Ba4N2ClI (R-3m)

Ba4N2ClI was built from Ca4N2ClI (R-3m; itself a constructed crystal) by replacing Ca by Ba.

How was it computed?
Structure relaxed by r2SCAN in the program VASP. Also run on that structure: the hybrid HSE06 (VASP).

Computing times, on virtual CPUs of a shared Intel Xeon server
Method | k-points | One run
r2SCAN (VASP) | 7×7×7 | 6.7 min on 2 CPUs
r2SCAN+D4 (VASP) | 7×7×7 | 19 min on 1 CPU
HSE06 (VASP) | 4×4×4 | 6.5 min on 16 CPUs
DD-RSH-CAM (VASP) | 4×4×4 | 11 min on 16 CPUs
One run is the wall time to compute the 8-atom cell from scratch, at fixed geometry with those k-points, plus any analysis of its bands, orbitals and charges, which differs between methods. One run of DD-RSH-CAM (VASP) leaves out the run for its permittivity.

Spin-orbit coupling is left out of the properties listed below, though the crystal holds I. The formation energy's elemental references include the I2 molecule. For the thermal conductivity, force constants were fitted to randomly displaced supercells, with k-meshes of their own, for the phonons' Boltzmann equation with three-phonon, four-phonon and isotope scattering. The crystal is perfect, ordered and at its 0 K volume, and conduction and scattering by electrons are left out. With r2SCAN or PBEsol, half of about 90 measured crystals came within a fifth and nine in ten within a factor of 2, not counting the softest and most anharmonic, for which no value is given. Heat that tunnels between modes is added, by Wigner's formula. Where no program gave Born charges under r2SCAN, PBEsol's were used, which in eleven tests changed a value by up to 4%. Where vibrations are sensitive to thermal motion, as here, PBEsol has typically come out a sixth too low. A random alloy can conduct several times less than an ordered one, and tens of times less if its masses differ widely.

Where are the atoms?
The crystal is trigonal (R-3m). Its primitive cell in extended XYZ format, in Å:
8
Lattice="-2.0779 3.599 0 2.0779 3.599 0 -2.0779 -1.1997 -15.9355" pbc="T T T"
N 0 2.399 -4.2
N -2.078 3.599 -11.736
Cl -2.078 1.2 -7.968
Ba 0 2.399 -10.282
Ba -2.078 3.599 -5.654
Ba -2.078 1.2 -13.196
Ba 0 4.799 -2.739
I 0 0 0

What does the calculation predict?
Band gap (eV): r2SCAN gives 1.30, HSE06 gives 1.98
Formation energy (eV/atom): r2SCAN gives −1.479
Volume per atom (Å³): r2SCAN gives 29.79
Mean lattice thermal conductivity at 300 K (W/(m K)): r2SCAN gives 1.10

In r2SCAN the gap is direct; the valence edge is mainly N p; the conduction edge is mainly Ba d. The hybrid DD-RSH-CAM in the program VASP disagrees on the band gap, giving 2.61 eV.

What is known of its stability?
At 0 K, r2SCAN finds no imaginary vibration at the zone centre.